Relaxed structures from a DFT study of the reaction N-Ti(NMe2)3* + NH3 → N-Ti(NH2)(NMe2)2* + HNMe2 (co-reactant's ligand exchange; following N-H* + Ti(NMe2)4 → N-Ti(NMe2)3* + HNMe2; the grafted Ti is bonded to one NH of the surface) on β-Si3N4(0001) with 6.0 NH2 and 6.0 NH per nm²

They can include metastable forms and reference structures, such as a clean host or a free molecule. Learned potentials proposed many of the starting structures, and made any amorphous part.

A slab (C4H58N72Si45Ti), relaxed in r2SCAN+rVV10 with the first 60 atoms held:
180
Lattice="13.1581 0 0 -6.5791 11.3953 0 0 0 27.5" pbc="T T F"
H 10.907 0.976 6
H 6.859 1.361 6
H 1.971 1.461 6
H 4.328 4.775 6
H 0.28 5.159 6
H 8.55 5.26 6
H -2.251 8.573 6
H 6.859 8.958 6
H 1.971 9.058 6
H 4.546 1.866 6.36
H -0.657 2.727 6.36
H 9.268 3.005 6.359
H -2.033 5.664 6.36
H 5.922 6.525 6.36
H 2.69 6.803 6.359
H 4.546 9.463 6.36
H -0.657 10.323 6.36
H -3.89 10.602 6.359
N 8.772 0 7.197
Si 10.487 0.212 7.197
Si 7.731 1.378 7.197
Si 1.52 2.207 7.197
N -0.203 2.392 7.197
N 4.609 2.426 7.197
N 8.752 2.779 7.197
N 2.193 3.798 7.197
Si 3.908 4.011 7.197
Si 1.152 5.177 7.197
Si 8.099 6.006 7.197
N -1.97 6.225 7.197
N 6.376 6.19 7.197
N 2.173 6.577 7.197
N -4.386 7.597 7.197
Si -2.672 7.809 7.197
Si 7.731 8.975 7.197
Si 1.52 9.804 7.197
N -0.203 9.989 7.197
N 4.609 10.023 7.197
N -4.406 10.375 7.197
N 4.386 0 8.649
N 10.985 1.02 8.649
N 1.97 1.372 8.649
N 6.782 1.406 8.649
Si 5.059 1.591 8.649
Si -1.152 2.42 8.649
Si 9.251 3.586 8.649
N -2.193 3.798 8.649
N 4.406 4.818 8.649
N 0.203 5.205 8.649
N 8.549 5.171 8.649
Si -1.52 5.39 8.649
Si 5.427 6.218 8.649
Si 2.672 7.384 8.649
N 4.386 7.597 8.649
N -2.173 8.617 8.649
N 1.97 8.969 8.649
N 6.782 9.003 8.649
Si 5.059 9.188 8.649
Si -1.152 10.017 8.649
Si -3.908 11.183 8.649
Si 10.494 0.2 10.103
Si 7.739 1.386 10.101
Si 1.505 2.208 10.103
N -0.22 2.393 10.095
N 4.617 2.412 10.095
N 8.76 2.79 10.093
N 2.193 3.799 10.132
Si 3.914 3.997 10.102
Si 1.16 5.19 10.102
Si 8.085 6.009 10.099
N -1.961 6.211 10.095
N 6.36 6.19 10.094
N 2.182 6.592 10.097
N -4.386 7.598 10.129
Si -2.665 7.798 10.101
Si 7.737 8.988 10.103
Si 1.507 9.802 10.108
N -0.219 9.988 10.093
N 4.618 10.009 10.096
N -4.401 10.39 10.095
N 2.195 11.393 10.131
Si 9.244 3.605 11.548
N 4.382 0 11.645
N 10.991 1.001 11.558
N 1.949 1.375 11.558
N 6.797 1.417 11.554
Si 5.078 1.584 11.556
Si -1.164 2.407 11.557
N 4.412 4.798 11.556
N 0.218 5.22 11.558
N 8.535 5.179 11.552
Si -1.503 5.386 11.556
Si 5.415 6.206 11.555
Si 2.666 7.406 11.559
N -2.169 8.6 11.554
N 1.946 8.974 11.568
N 6.795 9.012 11.557
Si 5.075 9.184 11.558
Si -1.164 10.007 11.553
Si -3.914 11.197 11.557
N -2.194 3.799 11.653
N 4.387 7.597 11.652
N -0.155 2.438 12.94
N 4.571 2.448 12.939
N 8.731 2.734 12.927
N 6.422 6.213 12.936
N -2.018 6.252 12.937
N 2.191 6.511 12.94
N -0.162 10.031 12.931
N 4.568 10.056 12.937
N -4.41 10.321 12.939
Si 10.472 0.227 13.026
Si 7.718 1.358 13.023
Si 1.541 2.206 13.022
Si 3.905 4.016 13.017
Si 1.151 5.156 13.017
Si 8.116 6.007 13.014
Si -2.684 7.825 13.015
Si 7.72 8.959 13.023
Si 1.53 9.803 13.05
N 8.772 0.002 13.186
N 2.199 3.795 13.188
N 8.772 7.595 13.184
H 4.174 1.815 13.632
H 9.439 2.796 13.649
H -0.464 3.163 13.589
H -2.424 5.618 13.624
H 2.965 6.436 13.602
H 6.086 6.896 13.616
H -3.657 10.283 13.625
H -0.515 10.694 13.619
H 4.22 9.432 13.661
N 6.758 1.287 14.445
N 2.095 1.372 14.431
N 4.355 4.917 14.424
N 0.14 5.088 14.422
N 8.663 5.171 14.433
H 1.77 7.961 14.359
N -2.233 8.73 14.416
N 6.725 8.87 14.433
N 10.977 1.012 14.474
H 11.856 1.509 14.477
H 5.339 5.113 14.544
H -1.25 8.938 14.521
N 1.959 8.959 14.477
H 1.763 0.427 14.565
H 8.262 4.259 14.603
H -0.508 5.852 14.556
H 6.055 9.601 14.622
H 6.099 2.013 14.676
H 10.295 1.416 15.097
H 7.183 0.841 15.246
H 2.016 1.911 15.282
H 3.94 4.576 15.281
H 0.639 4.879 15.276
H 8.626 5.738 15.269
H -2.642 8.409 15.282
H 7.213 8.596 15.274
H 4.475 10.868 15.912
H 3.602 7.146 16.028
Ti 2.336 9.466 16.306
H -0.939 11.043 16.406
H 2.378 5.981 16.536
H -0.417 9.354 16.474
N 4.086 10.169 16.547
C 2.993 6.828 16.881
C -0.318 10.326 16.964
N 1.076 10.722 17.019
H 4.78 9.858 17.213
H 7.294 1.382 17.385
N 2.175 7.913 17.374
H 3.681 6.453 17.654
C 7.862 0.53 17.792
H 8.92 0.791 17.799
H -0.744 10.231 17.974
H 0.671 6.737 18.268
C 1.365 7.557 18.508
H 7.532 0.399 18.833
H 0.78 8.415 18.84
H 1.984 7.22 19.352

A slab (C4H58N72Si45Ti), relaxed in r2SCAN+rVV10 with the first 60 atoms held:
180
Lattice="13.1581 0 0 -6.5791 11.3953 0 0 0 27.5" pbc="T T F"
H 10.907 0.976 6
H 6.859 1.361 6
H 1.971 1.461 6
H 4.328 4.775 6
H 0.28 5.159 6
H 8.55 5.26 6
H -2.251 8.573 6
H 6.859 8.958 6
H 1.971 9.058 6
H 4.546 1.866 6.36
H -0.657 2.727 6.36
H 9.268 3.005 6.359
H -2.033 5.664 6.36
H 5.922 6.525 6.36
H 2.69 6.803 6.359
H 4.546 9.463 6.36
H -0.657 10.323 6.36
H -3.89 10.602 6.359
N 8.772 0 7.197
Si 10.487 0.212 7.197
Si 7.731 1.378 7.197
Si 1.52 2.207 7.197
N -0.203 2.392 7.197
N 4.609 2.426 7.197
N 8.752 2.779 7.197
N 2.193 3.798 7.197
Si 3.908 4.011 7.197
Si 1.152 5.177 7.197
Si 8.099 6.006 7.197
N -1.97 6.225 7.197
N 6.376 6.19 7.197
N 2.173 6.577 7.197
N -4.386 7.597 7.197
Si -2.672 7.809 7.197
Si 7.731 8.975 7.197
Si 1.52 9.804 7.197
N -0.203 9.989 7.197
N 4.609 10.023 7.197
N -4.406 10.375 7.197
N 4.386 0 8.649
N 10.985 1.02 8.649
N 1.97 1.372 8.649
N 6.782 1.406 8.649
Si 5.059 1.591 8.649
Si -1.152 2.42 8.649
Si 9.251 3.586 8.649
N -2.193 3.798 8.649
N 4.406 4.818 8.649
N 0.203 5.205 8.649
N 8.549 5.171 8.649
Si -1.52 5.39 8.649
Si 5.427 6.218 8.649
Si 2.672 7.384 8.649
N 4.386 7.597 8.649
N -2.173 8.617 8.649
N 1.97 8.969 8.649
N 6.782 9.003 8.649
Si 5.059 9.188 8.649
Si -1.152 10.017 8.649
Si -3.908 11.183 8.649
Si 10.494 0.2 10.102
Si 7.738 1.386 10.101
Si 1.505 2.208 10.103
N -0.22 2.393 10.095
N 4.617 2.412 10.096
N 8.76 2.79 10.093
N 2.193 3.799 10.133
Si 3.914 3.997 10.102
Si 1.16 5.19 10.102
Si 8.085 6.009 10.099
N -1.961 6.212 10.095
N 6.36 6.19 10.094
N 2.182 6.592 10.097
N -4.386 7.598 10.129
Si -2.665 7.798 10.101
Si 7.737 8.988 10.103
Si 1.507 9.802 10.108
N -0.219 9.988 10.094
N 4.618 10.009 10.096
N -4.401 10.39 10.095
N 2.195 11.394 10.131
Si 9.244 3.605 11.547
N 4.382 0 11.646
N 10.991 1.002 11.557
N 1.949 1.375 11.558
N 6.797 1.416 11.554
Si 5.078 1.583 11.556
Si -1.165 2.408 11.556
N 4.413 4.798 11.556
N 0.217 5.22 11.558
N 8.535 5.179 11.552
Si -1.504 5.387 11.556
Si 5.415 6.206 11.555
Si 2.667 7.406 11.559
N -2.169 8.6 11.554
N 1.947 8.974 11.567
N 6.795 9.012 11.558
Si 5.075 9.184 11.558
Si -1.164 10.007 11.553
Si -3.914 11.197 11.557
N 10.963 3.799 11.653
N 4.387 7.597 11.653
N -0.155 2.439 12.939
N 4.571 2.448 12.939
N 8.731 2.734 12.926
N 6.422 6.213 12.936
N -2.019 6.252 12.937
N 2.192 6.511 12.94
N -0.161 10.03 12.932
N 4.569 10.057 12.936
N -4.41 10.321 12.94
Si 10.472 0.228 13.025
Si 7.717 1.358 13.024
Si 1.54 2.206 13.021
Si 3.905 4.017 13.017
Si 1.151 5.157 13.017
Si 8.116 6.007 13.014
Si -2.684 7.826 13.016
Si 7.719 8.958 13.024
Si 1.531 9.803 13.05
N 8.773 0.002 13.187
N 2.199 3.795 13.187
N 8.772 7.595 13.184
H 4.173 1.815 13.632
H 9.441 2.794 13.648
H -0.463 3.166 13.587
H -2.426 5.618 13.623
H 2.965 6.435 13.601
H 6.087 6.896 13.616
H -3.658 10.284 13.627
H -0.514 10.693 13.62
H 4.221 9.434 13.661
N 6.758 1.286 14.446
N 2.093 1.373 14.431
N 4.355 4.917 14.424
N 0.141 5.09 14.422
N 8.663 5.171 14.432
H 1.771 7.961 14.359
N -2.233 8.73 14.416
N 6.725 8.867 14.433
N 10.976 1.019 14.469
H 11.854 1.518 14.471
H 5.339 5.114 14.543
H -1.25 8.937 14.523
N 1.962 8.958 14.477
H 1.761 0.428 14.566
H 8.264 4.258 14.602
H -0.509 5.852 14.551
H 6.05 9.592 14.625
H 6.099 2.011 14.677
H 10.295 1.417 15.096
H 7.185 0.841 15.247
H 2.011 1.912 15.282
H 3.941 4.575 15.28
H 0.642 4.888 15.276
H 8.627 5.737 15.269
H -2.642 8.408 15.282
H 7.206 8.585 15.275
H 4.482 10.876 15.884
H 3.605 7.139 16.013
Ti 2.352 9.466 16.303
H -0.925 11.03 16.418
H -0.399 9.342 16.487
N 4.1 10.178 16.525
H 2.429 5.966 16.611
C 3.037 6.838 16.9
C -0.301 10.316 16.975
N 1.092 10.716 17.025
H 4.792 9.899 17.208
H 7.303 1.375 17.39
N 2.214 7.922 17.387
H 3.764 6.506 17.658
C 7.877 0.526 17.794
H 8.934 0.792 17.797
H -0.723 10.22 17.987
H 0.764 6.742 18.364
C 1.446 7.585 18.556
H 7.552 0.395 18.838
H 0.849 8.44 18.876
H 2.096 7.29 19.392

A slab (C4H58N72Si45Ti), relaxed in r2SCAN+rVV10 with the first 60 atoms held:
180
Lattice="13.1581 0 0 -6.5791 11.3953 0 0 0 27.5" pbc="T T F"
H 10.907 0.976 6
H 6.859 1.361 6
H 1.971 1.461 6
H 4.328 4.775 6
H 0.28 5.159 6
H 8.55 5.26 6
H -2.251 8.573 6
H 6.859 8.958 6
H 1.971 9.058 6
H 4.546 1.866 6.36
H -0.657 2.727 6.36
H 9.268 3.005 6.359
H -2.033 5.664 6.36
H 5.922 6.525 6.36
H 2.69 6.803 6.359
H 4.546 9.463 6.36
H -0.657 10.323 6.36
H -3.89 10.602 6.359
N 8.772 0 7.197
Si 10.487 0.212 7.197
Si 7.731 1.378 7.197
Si 1.52 2.207 7.197
N -0.203 2.392 7.197
N 4.609 2.426 7.197
N 8.752 2.779 7.197
N 2.193 3.798 7.197
Si 3.908 4.011 7.197
Si 1.152 5.177 7.197
Si 8.099 6.006 7.197
N -1.97 6.225 7.197
N 6.376 6.19 7.197
N 2.173 6.577 7.197
N -4.386 7.597 7.197
Si -2.672 7.809 7.197
Si 7.731 8.975 7.197
Si 1.52 9.804 7.197
N -0.203 9.989 7.197
N 4.609 10.023 7.197
N -4.406 10.375 7.197
N 4.386 0 8.649
N 10.985 1.02 8.649
N 1.97 1.372 8.649
N 6.782 1.406 8.649
Si 5.059 1.591 8.649
Si -1.152 2.42 8.649
Si 9.251 3.586 8.649
N -2.193 3.798 8.649
N 4.406 4.818 8.649
N 0.203 5.205 8.649
N 8.549 5.171 8.649
Si -1.52 5.39 8.649
Si 5.427 6.218 8.649
Si 2.672 7.384 8.649
N 4.386 7.597 8.649
N -2.173 8.617 8.649
N 1.97 8.969 8.649
N 6.782 9.003 8.649
Si 5.059 9.188 8.649
Si -1.152 10.017 8.649
Si -3.908 11.183 8.649
Si 10.493 0.201 10.105
Si 7.739 1.39 10.103
Si 1.504 2.208 10.102
N -0.22 2.393 10.095
N 4.618 2.414 10.094
N 8.762 2.791 10.096
N 2.192 3.799 10.132
Si 3.914 3.998 10.101
Si 1.159 5.19 10.102
Si 8.086 6.005 10.103
N -1.963 6.211 10.095
N 6.361 6.189 10.094
N 2.182 6.59 10.095
N -4.386 7.596 10.131
Si -2.665 7.797 10.101
Si 7.738 8.987 10.101
Si 1.506 9.803 10.107
N -0.218 9.989 10.092
N 4.616 10.009 10.096
N -4.4 10.389 10.093
N 2.194 11.394 10.135
N 4.385 0.003 11.64
N 10.993 0.999 11.564
N 1.948 1.377 11.556
N 6.799 1.422 11.556
Si 5.08 1.586 11.555
Si -1.165 2.41 11.556
Si 9.244 3.599 11.56
N 4.412 4.799 11.556
N 0.216 5.226 11.559
N 8.529 5.173 11.558
Si -1.506 5.388 11.558
Si 5.417 6.203 11.555
Si 2.667 7.402 11.556
N 4.387 7.593 11.647
N -2.168 8.6 11.553
N 1.943 8.969 11.565
N 6.794 9.016 11.554
Si 5.074 9.179 11.554
Si -1.166 10.008 11.55
Si -3.911 11.201 11.553
N -2.194 3.8 11.651
N -0.156 2.439 12.936
N 4.557 2.448 12.933
N 8.753 2.72 12.942
N 6.42 6.219 12.939
N -2.02 6.253 12.94
N 2.196 6.514 12.945
N -0.165 10.033 12.93
N 4.552 10.035 12.935
N -4.401 10.324 12.933
Si 10.476 0.219 13.025
Si 7.718 1.359 13.029
Si 1.537 2.21 13.019
Si 3.898 4.018 13.015
Si 1.146 5.16 13.02
Si 8.115 6.009 13.02
Si -2.683 7.828 13.017
Si 7.726 8.965 13.014
Si 1.525 9.803 13.038
N 2.194 3.799 13.184
N -4.387 7.598 13.18
N 2.193 11.391 13.192
H 4.152 1.814 13.62
H 9.494 2.694 13.64
H -0.484 3.134 13.607
H -2.442 5.621 13.62
H 2.986 6.406 13.584
H 6.083 6.902 13.618
H 4.199 9.402 13.649
H -3.644 10.274 13.614
H -0.503 10.723 13.601
H 1.861 7.949 14.34
N 10.973 1.09 14.437
N 6.711 1.284 14.416
N 2.09 1.373 14.426
H 11.949 1.365 14.423
N 4.339 4.922 14.424
N 0.142 5.097 14.424
N 8.673 5.178 14.43
N -2.245 8.743 14.414
N 6.739 8.9 14.429
H 1.782 0.418 14.546
H -0.53 5.842 14.546
H -1.272 8.994 14.517
N 1.957 8.96 14.475
H 6.036 2.01 14.595
H 8.351 4.231 14.573
H 5.321 5.127 14.55
H 6.066 9.637 14.591
H 10.772 0.606 15.304
H 7.093 0.865 15.254
H 2.002 1.899 15.285
H 3.923 4.578 15.279
H 0.638 4.904 15.283
H 8.623 5.718 15.282
H -2.641 8.419 15.284
H 7.258 8.69 15.27
H 3.715 7.179 16.034
H 8.955 0.808 16.084
H -0.145 7.905 16.101
H 5.426 7.544 16.168
Ti 2.344 9.554 16.251
N 8.676 0.02 16.657
C 4.452 7.699 16.651
N 4.131 9.108 16.769
H 6.099 9.775 17.141
C 0.059 7.861 17.171
H 8.253 0.365 17.51
H 0.131 6.801 17.46
N 1.276 8.573 17.489
H 4.474 7.21 17.638
C 5.086 9.832 17.568
H 4.803 10.882 17.639
H -0.808 8.282 17.703
H 5.153 9.426 18.592
C 1.648 8.431 18.879
H 2.585 8.954 19.082
H 1.78 7.374 19.157
H 0.877 8.847 19.544

A slab (C4H58N72Si45Ti), relaxed in r2SCAN+rVV10 with the first 60 atoms held:
180
Lattice="13.1581 0 0 -6.5791 11.3953 0 0 0 27.5" pbc="T T F"
H 10.907 0.976 6
H 6.859 1.361 6
H 1.971 1.461 6
H 4.328 4.775 6
H 0.28 5.159 6
H 8.55 5.26 6
H -2.251 8.573 6
H 6.859 8.958 6
H 1.971 9.058 6
H 4.546 1.866 6.36
H -0.657 2.727 6.36
H 9.268 3.005 6.359
H -2.033 5.664 6.36
H 5.922 6.525 6.36
H 2.69 6.803 6.359
H 4.546 9.463 6.36
H -0.657 10.323 6.36
H -3.89 10.602 6.359
N 8.772 0 7.197
Si 10.487 0.212 7.197
Si 7.731 1.378 7.197
Si 1.52 2.207 7.197
N -0.203 2.392 7.197
N 4.609 2.426 7.197
N 8.752 2.779 7.197
N 2.193 3.798 7.197
Si 3.908 4.011 7.197
Si 1.152 5.177 7.197
Si 8.099 6.006 7.197
N -1.97 6.225 7.197
N 6.376 6.19 7.197
N 2.173 6.577 7.197
N -4.386 7.597 7.197
Si -2.672 7.809 7.197
Si 7.731 8.975 7.197
Si 1.52 9.804 7.197
N -0.203 9.989 7.197
N 4.609 10.023 7.197
N -4.406 10.375 7.197
N 4.386 0 8.649
N 10.985 1.02 8.649
N 1.97 1.372 8.649
N 6.782 1.406 8.649
Si 5.059 1.591 8.649
Si -1.152 2.42 8.649
Si 9.251 3.586 8.649
N -2.193 3.798 8.649
N 4.406 4.818 8.649
N 0.203 5.205 8.649
N 8.549 5.171 8.649
Si -1.52 5.39 8.649
Si 5.427 6.218 8.649
Si 2.672 7.384 8.649
N 4.386 7.597 8.649
N -2.173 8.617 8.649
N 1.97 8.969 8.649
N 6.782 9.003 8.649
Si 5.059 9.188 8.649
Si -1.152 10.017 8.649
Si -3.908 11.183 8.649
Si 10.493 0.2 10.101
Si 7.739 1.388 10.101
Si 1.506 2.208 10.103
N -0.219 2.392 10.095
N 4.616 2.413 10.095
N 8.76 2.791 10.093
N 2.193 3.799 10.132
Si 3.914 3.998 10.101
Si 1.16 5.19 10.102
Si 8.085 6.008 10.101
N -1.962 6.211 10.095
N 6.36 6.191 10.095
N 2.182 6.592 10.097
N -4.386 7.598 10.13
Si -2.665 7.797 10.101
Si 7.737 8.987 10.102
Si 1.506 9.802 10.107
N -0.219 9.988 10.094
N 4.617 10.009 10.097
N -4.401 10.389 10.095
N 2.194 11.393 10.131
N 4.382 -0.001 11.645
N 10.991 1.002 11.553
N 1.952 1.375 11.557
N 6.795 1.417 11.552
Si 5.077 1.584 11.554
Si -1.163 2.407 11.557
Si 9.244 3.602 11.552
N 4.411 4.801 11.555
N 0.217 5.22 11.558
N 8.534 5.176 11.553
Si -1.504 5.384 11.557
Si 5.416 6.207 11.556
Si 2.667 7.404 11.559
N -2.168 8.599 11.554
N 1.946 8.973 11.567
N 6.794 9.016 11.558
Si 5.075 9.188 11.561
Si -1.164 10.007 11.554
Si -3.914 11.197 11.557
N 10.964 3.797 11.651
N 4.386 7.6 11.657
N -0.153 2.425 12.937
N 4.571 2.45 12.937
N 8.738 2.732 12.932
N -2.017 6.249 12.938
N 6.423 6.213 12.937
N 2.191 6.51 12.942
N -0.164 10.03 12.934
N 4.566 10.062 12.945
N -4.409 10.32 12.94
Si 10.469 0.238 13.019
Si 7.716 1.364 13.02
Si 1.541 2.205 13.021
Si 3.904 4.018 13.016
Si 1.148 5.154 13.019
Si 8.118 6.004 13.016
Si -2.683 7.822 13.015
Si 7.723 8.956 13.02
Si 1.528 9.806 13.045
N 8.77 0.003 13.186
N 2.199 3.794 13.187
N -4.385 7.593 13.18
H 4.178 1.817 13.632
H 9.493 2.699 13.615
H -0.484 3.118 13.608
H -2.432 5.617 13.621
H 2.969 6.424 13.596
H 6.089 6.896 13.617
H 4.179 9.43 13.643
H -3.653 10.278 13.623
H -0.511 10.704 13.616
H 1.8 7.956 14.342
N 10.902 1.153 14.411
N 6.741 1.281 14.434
N 2.1 1.373 14.431
N 4.354 4.919 14.423
N 0.141 5.088 14.424
N 8.676 5.174 14.428
N -2.234 8.728 14.416
N 6.726 8.861 14.428
H 5.339 5.113 14.542
H -1.251 8.941 14.514
N 1.971 8.957 14.47
H 1.777 0.426 14.568
H 11.848 1.456 14.576
H 8.349 4.229 14.57
H -0.516 5.844 14.555
H 6.036 9.577 14.594
H 6.106 2.029 14.662
H 7.198 0.875 15.241
H 10.335 1.095 15.241
H 2.036 1.913 15.283
H 3.938 4.577 15.279
H 0.639 4.883 15.28
H 8.62 5.716 15.278
H -2.631 8.393 15.283
H 7.21 8.61 15.278
H 4.618 10.747 15.87
H 3.583 7.135 16.025
Ti 2.348 9.481 16.286
H -0.396 9.384 16.448
H -0.913 11.075 16.395
N 4.12 10.162 16.532
H 2.37 5.99 16.602
C 2.995 6.846 16.903
C -0.294 10.352 16.946
N 1.102 10.744 17.003
H 4.76 9.828 17.242
H 7.332 1.403 17.384
N 2.193 7.949 17.383
H 3.701 6.494 17.671
C 7.893 0.544 17.786
H 8.952 0.8 17.802
H -0.717 10.249 17.956
H 0.704 6.806 18.345
C 1.408 7.628 18.546
H 7.556 0.406 18.825
H 0.835 8.498 18.867
H 2.046 7.311 19.383

A slab (C4H58N72Si45Ti), relaxed in r2SCAN+rVV10 with the first 60 atoms held:
180
Lattice="13.1581 0 0 -6.5791 11.3953 0 0 0 27.5" pbc="T T F"
H 10.907 0.976 6
H 6.859 1.361 6
H 1.971 1.461 6
H 4.328 4.775 6
H 0.28 5.159 6
H 8.55 5.26 6
H -2.251 8.573 6
H 6.859 8.958 6
H 1.971 9.058 6
H 4.546 1.866 6.36
H -0.657 2.727 6.36
H 9.268 3.005 6.359
H -2.033 5.664 6.36
H 5.922 6.525 6.36
H 2.69 6.803 6.359
H 4.546 9.463 6.36
H -0.657 10.323 6.36
H -3.89 10.602 6.359
N 8.772 0 7.197
Si 10.487 0.212 7.197
Si 7.731 1.378 7.197
Si 1.52 2.207 7.197
N -0.203 2.392 7.197
N 4.609 2.426 7.197
N 8.752 2.779 7.197
N 2.193 3.798 7.197
Si 3.908 4.011 7.197
Si 1.152 5.177 7.197
Si 8.099 6.006 7.197
N -1.97 6.225 7.197
N 6.376 6.19 7.197
N 2.173 6.577 7.197
N -4.386 7.597 7.197
Si -2.672 7.809 7.197
Si 7.731 8.975 7.197
Si 1.52 9.804 7.197
N -0.203 9.989 7.197
N 4.609 10.023 7.197
N -4.406 10.375 7.197
N 4.386 0 8.649
N 10.985 1.02 8.649
N 1.97 1.372 8.649
N 6.782 1.406 8.649
Si 5.059 1.591 8.649
Si -1.152 2.42 8.649
Si 9.251 3.586 8.649
N -2.193 3.798 8.649
N 4.406 4.818 8.649
N 0.203 5.205 8.649
N 8.549 5.171 8.649
Si -1.52 5.39 8.649
Si 5.427 6.218 8.649
Si 2.672 7.384 8.649
N 4.386 7.597 8.649
N -2.173 8.617 8.649
N 1.97 8.969 8.649
N 6.782 9.003 8.649
Si 5.059 9.188 8.649
Si -1.152 10.017 8.649
Si -3.908 11.183 8.649
Si 10.492 0.2 10.102
Si 7.738 1.389 10.102
Si 1.506 2.208 10.102
N -0.219 2.39 10.095
N 4.615 2.413 10.094
N 8.76 2.791 10.093
N 2.193 3.799 10.132
Si 3.914 3.999 10.102
Si 1.16 5.19 10.1
Si 8.085 6.007 10.102
N -1.962 6.212 10.095
N 6.36 6.19 10.096
N 2.183 6.591 10.096
N -4.387 7.598 10.132
Si -2.665 7.798 10.103
Si 7.737 8.987 10.102
Si 1.506 9.802 10.108
N -0.218 9.988 10.094
N 4.616 10.008 10.097
N -4.4 10.388 10.094
N 2.192 11.394 10.133
N 4.384 0 11.645
N 10.989 1.001 11.555
N 1.951 1.374 11.555
N 6.792 1.424 11.555
Si 5.073 1.586 11.553
Si -1.163 2.405 11.556
Si 9.251 3.602 11.553
N -2.189 3.799 11.646
N 4.413 4.799 11.558
N 0.217 5.219 11.553
N 8.534 5.175 11.555
Si -1.502 5.386 11.555
Si 5.418 6.206 11.558
Si 2.665 7.401 11.56
N -2.167 8.6 11.557
N 1.947 8.971 11.567
N 6.793 9.017 11.557
Si 5.072 9.184 11.56
Si -1.163 10.006 11.554
Si -3.912 11.197 11.554
N 4.386 7.596 11.656
N -0.159 2.413 12.939
N 4.558 2.446 12.938
N 8.764 2.725 12.932
N 6.426 6.218 12.939
N -2.013 6.251 12.938
N 2.187 6.508 12.943
N -0.16 10.028 12.933
N 4.553 10.052 12.943
N -4.401 10.319 12.936
Si 10.468 0.234 13.021
Si 7.725 1.37 13.014
Si 1.535 2.202 13.019
Si 3.897 4.019 13.017
Si 1.143 5.15 13.015
Si 8.122 6.006 13.019
Si -2.673 7.825 13.023
Si 7.73 8.955 13.014
Si 1.534 9.803 13.045
N 8.764 0.004 13.185
N 2.193 3.791 13.183
N -4.38 7.595 13.183
H 4.134 1.813 13.616
H 9.525 2.666 13.61
H -0.498 3.091 13.62
H -2.435 5.618 13.618
H 2.966 6.418 13.598
H 6.089 6.897 13.62
H 4.148 9.422 13.634
H -3.642 10.273 13.615
H -0.523 10.673 13.631
H 1.865 7.96 14.342
N 10.886 1.143 14.427
N 2.099 1.368 14.426
N 6.735 1.365 14.44
N 4.337 4.926 14.423
N 0.128 5.065 14.409
N 8.686 5.174 14.425
N -2.242 8.724 14.434
N 6.723 8.893 14.419
H 6.065 2.124 14.485
H -0.542 5.81 14.54
N 2 8.965 14.476
H 6.069 9.655 14.53
H 1.786 0.417 14.556
H 11.863 1.346 14.581
H 8.391 4.217 14.554
H 5.316 5.137 14.553
H -1.271 8.943 14.61
H 10.442 0.764 15.257
H 7.299 1.348 15.282
H 2.032 1.9 15.282
H 3.909 4.606 15.281
H 0.619 4.856 15.266
H 8.622 5.703 15.283
H -2.706 8.427 15.281
H 7.221 8.71 15.279
H -0.309 11.074 15.879
H 4.551 9.176 16.202
H 0.177 7.38 16.307
Ti 1.797 9.566 16.303
H 5.274 10.785 16.366
N 0.135 10.468 16.564
C 4.571 10.074 16.826
N 3.244 10.636 16.96
H 1.159 6.115 17.061
C 0.731 7.116 17.214
H -0.51 10.272 17.318
H 10.447 1.205 17.447
N 1.762 8.091 17.492
C 9.795 0.4 17.823
H 4.99 9.791 17.805
H 8.779 0.788 17.898
H 0.008 7.046 18.041
H 3.065 6.811 18.544
C 2.538 7.769 18.662
H 10.147 0.154 18.837
H 3.277 8.545 18.854
H 1.898 7.679 19.552
